Relaxed surfaces of Zr3SiO (Cmcm)

Miller indices refer to the conventional cell with roughly a = 3.5 Å, b = 11.1 Å, c = 8.5 Å. A slab's termination, or an adsorbate's site, needn't be the most stable one. Unless it was free, the lattice is the bulk crystal's, which may come from another functional.

A (023) slab (20 O, 20 Si and 60 Zr atoms), relaxed in r2SCAN+rVV10:
100
Lattice="7.0035 0 0 1.7509 18.5949 0 0 0 27.5796" pbc="T T F"
O 1.751 16.853 7.757
Si 3.529 13.301 8.254
Si 6.977 13.302 8.253
Zr 1.747 4.654 8.539
Zr 5.256 4.658 8.54
Zr 3.405 17.829 8.536
Zr 7.101 17.829 8.535
Zr 5.251 8.287 8.646
O 3.505 9.708 8.629
O 7.001 9.709 8.629
Zr 1.753 8.301 8.651
Zr 3.502 1.908 8.94
Zr 7.004 1.899 9.017
Zr 1.751 11.391 8.995
Zr 5.254 11.36 9.002
Zr 1.751 15.116 8.975
Zr 5.253 15.154 9.085
Si 3.5 6.382 9.499
Si 7.006 6.389 9.501
O 1.755 3.027 10.012
O 5.248 3.028 10.012
Si 5.253 18.193 10.574
Si 1.751 18.25 10.675
Zr 3.501 9.434 10.932
Zr 7.004 9.432 10.929
Zr 3.504 13.171 11.006
Zr 7.001 13.171 11.006
Zr 3.501 4.135 11.095
Zr 7.004 4.15 11.117
O 1.751 14.742 11.189
O 5.253 14.759 11.214
Zr 1.753 6.776 11.51
Zr 5.251 6.775 11.508
Zr 3.487 16.319 11.531
Zr 7.018 16.319 11.531
Zr 1.767 1.444 11.589
Zr 5.237 1.445 11.589
Si 1.75 11.262 11.851
Si 5.254 11.257 11.854
O 3.502 7.894 12.566
O 7.003 7.897 12.568
Si 1.755 4.482 13.218
Si 5.248 4.482 13.218
Zr 1.751 14.356 13.416
Zr 5.252 14.362 13.425
Zr 1.751 18.1 13.479
Zr 5.253 18.086 13.468
Zr 1.751 9.028 13.647
Zr 5.252 9.026 13.646
O 1.751 1.04 13.79
O 5.253 1.04 13.79
Zr 3.501 11.648 13.933
Zr 7.004 11.649 13.933
Zr 3.502 2.576 14.101
Zr 7.003 2.589 14.112
Zr 3.501 6.319 14.164
Zr 7.004 6.313 14.155
Si 3.497 16.194 14.361
Si 7.008 16.193 14.362
O 1.751 12.781 15.014
O 5.253 12.779 15.012
Si 3.503 9.413 15.729
Si 7.002 9.419 15.726
Zr 1.735 0.636 15.991
Zr 5.268 0.636 15.991
Zr 1.765 4.356 16.049
Zr 5.238 4.357 16.049
Zr 3.499 13.899 16.07
Zr 7.005 13.901 16.071
O 3.501 5.934 16.391
O 7.003 5.917 16.366
Zr 1.751 16.54 16.485
Zr 5.252 16.525 16.462
Zr 1.748 7.505 16.574
Zr 5.255 7.504 16.574
Zr 1.752 11.241 16.648
Zr 5.252 11.243 16.651
Si 3.502 2.425 16.905
Si 7.003 2.482 17.005
O 3.497 17.648 17.567
O 7.008 17.648 17.568
Si 1.753 14.293 18.081
Si 5.25 14.287 18.078
Zr 7.003 5.521 18.495
Zr 3.501 0.181 18.563
Zr 7.003 0.173 18.64
Zr 3.501 5.559 18.605
Zr 3.502 9.284 18.585
Zr 7.003 9.315 18.577
Zr 3.5 12.375 18.929
Zr 7.005 12.389 18.933
Zr 1.848 2.846 19.044
Zr 5.155 2.846 19.045
O 1.748 10.968 18.95
O 5.255 10.967 18.951
Zr 3.506 16.021 19.041
Zr 7 16.017 19.039
Si 1.724 7.374 19.326
Si 5.279 7.374 19.326
O 3.501 3.823 19.822

A (133) slab (12 O, 12 Si and 36 Zr atoms), relaxed in r2SCAN+rVV10 with the first 25 atoms held:
60
Lattice="7.6168 0 0 -0.3724 11.3935 0 0 0 26.6006" pbc="T T F"
Zr 2.887 9.285 11.275
Si 2.042 3.437 11.445
O 0 6.314 11.413
Si 5.574 9.191 11.381
Zr 4.73 3.342 11.55
Zr 5.307 6.516 11.887
Zr 0.105 10.671 12.207
O 2.415 11.164 12.356
Zr 5.097 0.263 12.506
Zr -0.105 4.418 12.826
Zr 0.472 7.592 13.163
Si 7.244 1.743 13.332
O 5.202 4.62 13.3
Si 3.16 7.497 13.268
Zr 2.315 1.649 13.437
Zr 2.892 4.822 13.774
Zr 5.307 8.977 14.095
O 0 9.47 14.244
Zr 2.31 9.964 14.394
Zr 5.097 2.725 14.714
Zr 5.674 5.898 15.051
Si 4.83 0.05 15.22
O 2.787 2.927 15.188
Si 0.745 5.804 15.156
Zr 7.144 11.349 15.325
Si 3.278 1.262 7.594
Zr 0.648 1.221 7.723
Zr 2.534 9.981 8.281
O 0.013 3.123 8.512
Zr 5.372 2.613 8.583
Zr 2.278 3.583 8.777
Zr 4.631 7.768 9.167
Zr 5.289 10.893 9.343
Si 4.552 5.053 9.427
O 2.421 8.074 9.487
Si 0.39 10.831 9.578
Zr 7.204 4.91 9.746
Zr 0.116 8.144 10.027
Zr 2.894 0.956 10.343
O 5.186 1.43 10.473
Zr 7.493 1.904 10.628
Zr 2.34 6.136 10.79
Zr 0.444 3.102 15.815
Zr 2.902 7.32 15.972
O 5.205 7.813 16.135
Zr -0.113 8.288 16.282
Zr 2.643 1.093 16.536
Zr 3.212 4.306 16.859
Si 2.057 9.775 17.008
O 0.388 1.165 17.129
Si 5.863 4.177 17.199
Zr 4.762 9.743 17.334
Zr 5.763 1.429 17.453
Zr 0.523 5.637 17.824
Zr 5.04 6.626 18.004
O 2.792 6.102 18.083
Zr -0.083 10.65 18.357
O 5.57 11.153 18.701
Zr 2.154 8.004 18.879
Si 7.152 7.923 19.023

A (112) slab (16 O, 16 Si and 48 Zr atoms), relaxed in r2SCAN+rVV10:
80
Lattice="10.9992 0 0 -2.2296 11.3576 0 0 0 25.491" pbc="T T F"
O 5.419 0.273 7.808
O 10.837 0.056 7.895
Si 1.748 3.139 8.052
Si 0.531 8.664 8.098
Zr 3.989 1.685 8.312
Zr 2.868 7.428 8.311
Zr 7.099 0.95 8.73
Zr 6.009 6.566 8.696
Zr 10.321 1.883 8.78
Zr 9.095 7.519 8.818
Zr 0.457 5.345 8.943
Zr 7.369 10.128 8.936
Zr -0.632 11.002 8.924
Zr 8.378 4.453 8.985
Si 4.928 8.915 9.349
Si 5.957 3.299 9.374
Zr 2.526 10.257 9.383
Zr 3.532 4.658 9.507
O 8.799 0.62 10.134
O 3.239 0.666 10.13
O 2.109 6.356 10.136
O 7.632 6.293 10.162
Zr 1.766 2.376 10.768
Si -0.585 3.734 10.775
Zr 0.668 8.048 10.799
Si -1.707 9.386 10.766
Zr 4.911 1.6 11.287
Zr 8.019 2.509 11.347
Zr 3.798 7.306 11.267
Zr 6.888 8.167 11.348
Zr 6.168 5.085 11.514
Zr 5.073 10.765 11.463
Zr 10.396 0.288 11.612
Zr 9.279 6.003 11.597
Si 3.783 3.912 12.102
Zr 1.385 5.259 12.073
Si 2.69 9.622 12.072
Zr 0.284 10.925 12.055
O 1.043 1.282 12.74
O 5.418 6.964 12.733
O 6.547 1.283 12.758
O -0.077 6.965 12.751
Zr -0.419 2.988 13.418
Si 8.183 4.334 13.389
Zr -1.548 8.679 13.436
Si 7.045 9.982 13.419
Zr 2.686 2.243 13.894
Zr 1.569 7.959 13.879
Zr 5.797 3.162 13.977
Zr 4.663 8.839 14.028
Zr 5.078 0.079 14.143
Zr 3.946 5.738 14.144
Zr 8.168 0.94 14.224
Zr 7.054 6.646 14.204
Zr 0.298 0.198 14.692
Si 1.551 4.512 14.716
Zr -0.8 5.871 14.723
Si 0.443 10.218 14.725
O 4.333 1.954 15.329
O 9.856 1.89 15.355
O 3.166 7.627 15.356
O 8.726 7.58 15.361
Zr 8.433 3.589 15.984
Si 6.008 4.948 16.117
Zr 7.21 9.347 16.108
Si 4.807 10.689 16.142
Zr 0.509 2.902 16.548
Zr 3.588 3.793 16.506
Zr -0.632 8.602 16.567
Zr 2.366 9.476 16.555
Zr 2.87 0.728 16.673
Zr 1.644 6.364 16.711
Zr 5.957 1.68 16.795
Zr 4.866 7.296 16.761
Zr 9.097 0.819 17.18
Zr 7.976 6.561 17.179
Si -0.782 5.108 17.439
Si -1.795 10.94 17.393
O 1.128 8.19 17.596
O 6.546 7.974 17.683

A (113) slab (20 O, 20 Si and 60 Zr atoms), relaxed in r2SCAN+rVV10:
100
Lattice="5.7872 0 0 0.5693 26.2444 0 0 0 25.7862" pbc="T T F"
O 6.278 26.014 7.83
Zr 1.477 9.332 8.043
Zr 4.642 22.37 8.121
Zr 2.857 6.361 8.311
Zr 5.987 19.446 8.304
Si 4.645 8.584 8.422
Si 1.922 21.692 8.366
Si 3.173 2.169 8.5
Si 0.604 15.201 8.506
Zr 4.077 11.182 8.64
Zr 1.451 24.34 8.574
Zr 1.181 12.46 8.701
Zr 4.438 25.639 8.726
O 1.068 5.269 8.766
O 4.2 18.37 8.776
Zr 5.01 4.127 9.096
Zr 2.354 17.249 9.104
Zr 0.69 1.191 9.158
Zr 3.846 14.321 9.221
O 2.126 10.557 9.704
O 5.286 23.687 9.729
Zr 0.369 6.909 9.987
Zr 3.508 20.041 9.98
Zr 2.017 3.955 10.265
Zr 5.163 17.038 10.259
O 5.819 2.718 10.703
Zr 3.026 8.608 10.698
Si 5.212 12.623 10.739
O 3.163 15.841 10.717
Zr 6.181 21.734 10.721
Si 2.577 25.748 10.728
Si 3.786 5.981 10.759
Zr 5.908 9.974 10.778
Si 1.137 19.091 10.759
Zr 3.294 23.091 10.807
Zr 3.85 1.508 11.122
Zr 1.22 14.628 11.155
Zr 2.751 11.788 11.406
Zr 5.933 24.898 11.439
O 1.061 8.018 11.81
O 4.214 21.125 11.823
Zr 5.222 4.262 12.203
Zr 2.581 17.377 12.217
Zr 0.936 1.432 12.444
Zr 4.092 14.544 12.434
O 4.728 0.194 12.893
Si 2.71 3.481 12.87
Zr 1.999 6.125 12.851
Zr 4.875 7.398 12.927
Si 4.161 10.041 12.901
O 2.119 13.316 12.893
Si 5.864 16.592 12.885
Zr 5.15 19.235 12.859
Zr 2.238 20.508 12.935
Si 1.528 23.152 12.917
Zr 3.302 25.2 13.342
Zr 5.933 12.089 13.352
Zr 1.657 9.255 13.569
Zr 4.803 22.371 13.584
O 5.811 5.507 13.963
O 3.176 18.615 13.976
Zr 4.092 1.734 14.347
Zr 1.487 14.844 14.38
Zr 3.018 12.004 14.631
Zr 6.175 25.125 14.664
Zr 0.943 3.542 14.979
Si 3.101 7.541 15.027
Si 4.813 14.009 15.047
Zr 4.117 16.659 15.008
Si 0.452 20.651 15.027
Si 1.66 0.884 15.059
Zr 3.844 4.899 15.066
O 1.075 10.792 15.069
Zr 1.211 18.024 15.088
O 4.206 23.915 15.083
Zr 4.861 9.594 15.527
Zr 2.22 22.678 15.521
Zr 0.729 6.591 15.807
Zr 3.869 19.724 15.799
O 4.739 2.946 16.057
O 2.112 16.076 16.082
Zr 0.392 12.312 16.565
Zr 3.547 25.442 16.629
Zr 1.884 9.384 16.682
Zr 5.015 22.506 16.691
O 5.824 8.263 17.01
O 3.169 21.364 17.02
Zr 5.587 0.994 17.06
Zr 3.056 14.173 17.085
Zr 5.948 15.451 17.146
Zr 2.787 2.293 17.212
Si 3.633 11.432 17.281
Si 1.065 24.464 17.286
Si 2.316 4.941 17.421
Si 5.38 18.049 17.364
Zr 4.038 7.187 17.483
Zr 1.38 20.272 17.476
Zr 5.383 4.263 17.665
Zr 2.76 17.301 17.743
O 3.747 0.618 17.956

A (023) slab (10 O, 10 Si and 30 Zr atoms), relaxed in r2SCAN+rVV10 with the first 16 atoms held:
50
Lattice="3.5017 0 0 1.7509 18.5949 0 0 0 26.9222" pbc="T T F"
O 1.751 14.726 11.274
Zr 1.751 6.741 11.422
Zr 1.751 1.427 11.605
Zr 3.502 16.294 11.553
Si 1.751 11.249 11.874
O 3.502 7.883 12.532
Si 1.751 4.517 13.189
Zr 1.751 14.34 13.458
Zr 1.751 18.067 13.511
Zr 1.751 9.025 13.642
O 1.751 1.04 13.79
Zr 3.502 11.65 13.938
Zr 3.502 2.608 14.069
Zr 3.502 6.336 14.121
Si 3.502 16.158 14.39
O 1.751 12.792 15.048
O 1.751 16.821 7.806
Si 3.502 13.276 8.289
Zr 1.751 4.609 8.49
Zr 3.502 17.692 8.511
Zr 1.751 8.29 8.627
O 3.502 9.704 8.633
Zr 3.502 1.929 8.998
Zr 1.751 11.363 9.024
Zr 1.751 15.095 9.067
Si 3.502 6.352 9.418
O 1.751 2.982 10.014
Si 1.751 18.223 10.668
Zr 3.502 9.427 10.929
Zr 3.502 13.148 11.05
Zr 3.502 4.13 11.072
Si 3.502 9.404 15.724
Zr 1.751 0.676 15.996
Zr 1.751 4.375 15.997
Zr 3.502 13.901 16.129
O 3.502 5.923 16.338
Zr 1.751 16.558 16.492
Zr 1.751 7.486 16.564
Zr 1.751 11.225 16.65
Si 3.502 2.517 16.97
O 3.502 17.69 17.574
Si 1.751 14.33 18.142
Zr 3.502 5.504 18.492
Zr 3.502 0.25 18.605
Zr 3.502 9.276 18.581
O 1.751 10.956 18.942
Zr 3.502 12.372 18.931
Zr 1.751 2.838 19.018
Zr 3.502 16.087 19.061
Si 1.751 7.328 19.308

A (011) slab (8 O, 8 Si and 24 Zr atoms), relaxed in r2SCAN+rVV10 with the first 15 atoms held:
40
Lattice="3.5017 0 0 0 13.9154 0 0 0 28.4332" pbc="T T F"
O 1.751 1.788 12.145
Si 0 5.218 12.107
O 0 8.746 12.145
Si 0 12.274 12.183
Zr 1.751 10.238 12.703
Zr 0 2.711 13.443
Zr 1.751 13.894 13.429
Zr 1.751 5.239 14.209
Zr 0 7.971 14.224
Zr 0 11.627 14.95
Si 1.751 2.732 15.545
O 0 6.161 15.507
Si 1.751 9.591 15.469
O 1.751 13.119 15.507
Zr 0 0.695 16.065
Zr 0 13.163 7.748
Zr 0 2.887 8.398
O 1.751 4.274 8.627
Si 1.751 0.855 8.878
Si 1.751 7.877 8.931
O 0 11.438 8.873
Zr 0 5.853 9.321
Zr 0 9.56 10
Zr 1.751 12.271 10.067
Zr 1.751 3.602 10.846
Zr 0 0.878 10.92
Zr 1.751 7.254 11.624
Zr 0 4.351 16.801
Zr 1.751 7.06 16.762
Zr 0 9.562 17.608
Zr 1.751 12.277 17.579
Zr 1.751 2.079 18.386
Si 0 7.069 18.802
Si 0 13.911 18.799
O 1.751 10.452 18.889
O 0 3.675 18.963
Zr 1.751 5.025 19.289
Zr 1.751 8.608 20.041
Zr 0 11.455 20.109
Zr 1.751 13.826 20.809

A (021) slab (6 O, 6 Si and 18 Zr atoms), relaxed in r2SCAN+rVV10 with the first 13 atoms held:
30
Lattice="3.5017 0 0 1.7509 10.1173 0 0 0 28.6316" pbc="T T F"
Zr 3.502 5.028 11.883
Zr 1.751 0.126 12.124
Si 3.502 2.22 12.311
Zr 1.751 7.6 12.805
O 1.751 5.467 13.414
Zr 1.751 3.334 14.023
Si 3.502 8.714 14.518
Zr 3.502 0.691 14.705
Zr 3.502 5.906 14.945
O 1.751 1.912 15.726
Zr 1.751 8.036 16.508
Zr 3.502 3.133 16.748
Si 1.751 5.227 16.935
Zr 1.751 7.145 7.54
Si 3.502 9.161 7.776
Zr 3.502 4.545 8.33
O 3.502 2.481 8.889
Zr 3.502 0.365 9.293
Si 1.751 5.708 9.929
Zr 3.502 7.781 10.133
Zr 1.751 2.882 10.281
O 1.751 9.066 11.044
Zr 1.751 0.487 17.406
O 3.502 8.481 18.04
Zr 3.502 6.307 18.666
Si 3.502 1.609 19.093
Zr 1.751 3.781 19.486
Zr 1.751 9.008 19.461
O 3.502 4.827 20.086
Zr 1.751 0.853 20.956

A (134) slab (14 O, 14 Si and 42 Zr atoms), relaxed in r2SCAN+rVV10:
70
Lattice="7.6168 0 0 2.0424 13.2222 0 0 0 27.4361" pbc="T T F"
Si 3.328 0.83 7.652
Zr 0.665 0.897 7.747
Zr 4.881 11.281 8.01
Zr 5.375 2.172 8.77
O 7.634 2.671 8.759
O 4.558 9.296 8.886
Zr 2.294 3.09 9.074
Zr 7.673 12.289 9.152
Si 2.767 12.128 9.354
Zr 2.487 9.454 9.479
Si 4.579 4.519 9.884
Zr 4.702 7.334 9.976
Zr 7.238 4.292 10.214
Zr 2.855 0.291 10.316
O 2.421 7.449 10.382
O 5.16 0.747 10.51
Zr 7.466 1.186 10.735
Zr 5.298 10.32 10.777
Si 7.975 10.262 10.917
Zr 7.789 7.468 10.993
Zr 2.388 5.377 11.383
Si 1.999 2.635 11.696
Zr 4.698 2.512 11.792
Zr 2.494 11.584 11.959
O 7.642 5.413 12.06
O 4.824 12.053 12.109
Zr 7.116 12.525 12.34
Si 5.6 8.259 12.424
Zr 2.918 8.414 12.36
Zr 5.366 5.561 12.49
Zr 7.489 3.39 13.266
Si 7.197 0.669 13.403
Zr 2.257 0.566 13.471
Zr 7.708 9.635 13.539
O 5.202 3.495 13.718
O 2.415 10.106 13.718
Zr 4.739 10.578 13.897
Si 3.207 6.321 14.033
Zr 8.147 6.424 13.965
Zr 2.915 3.6 14.171
Zr 5.038 1.429 14.946
Si 6.846 11.953 15.012
Zr 5.331 7.687 15.096
Zr 1.912 11.798 15.076
O 7.622 8.16 15.327
O 2.762 1.577 15.376
Zr 2.336 8.628 15.477
Zr 5.706 4.478 15.645
Si 0.788 4.355 15.74
Zr 0.399 1.613 16.054
Zr 4.657 12.744 16.443
Si 4.472 9.95 16.52
Zr 2.938 5.804 16.701
Zr 7.149 9.892 16.659
O 5.244 6.242 16.926
Zr 7.549 6.699 17.12
O 2.408 12.763 17.054
Zr 3.166 2.698 17.222
Zr 7.745 12.878 17.46
Si 5.825 2.471 17.552
Zr 2.342 10.758 17.957
Si 2.063 8.084 18.082
Zr 4.773 7.924 18.284
Zr 8.11 3.9 18.362
O 7.889 10.917 18.55
O 2.77 4.319 18.677
Zr 5.029 4.818 18.666
Zr 7.565 8.931 19.426
Zr 2.122 6.093 19.689
Si 7.076 6.16 19.784
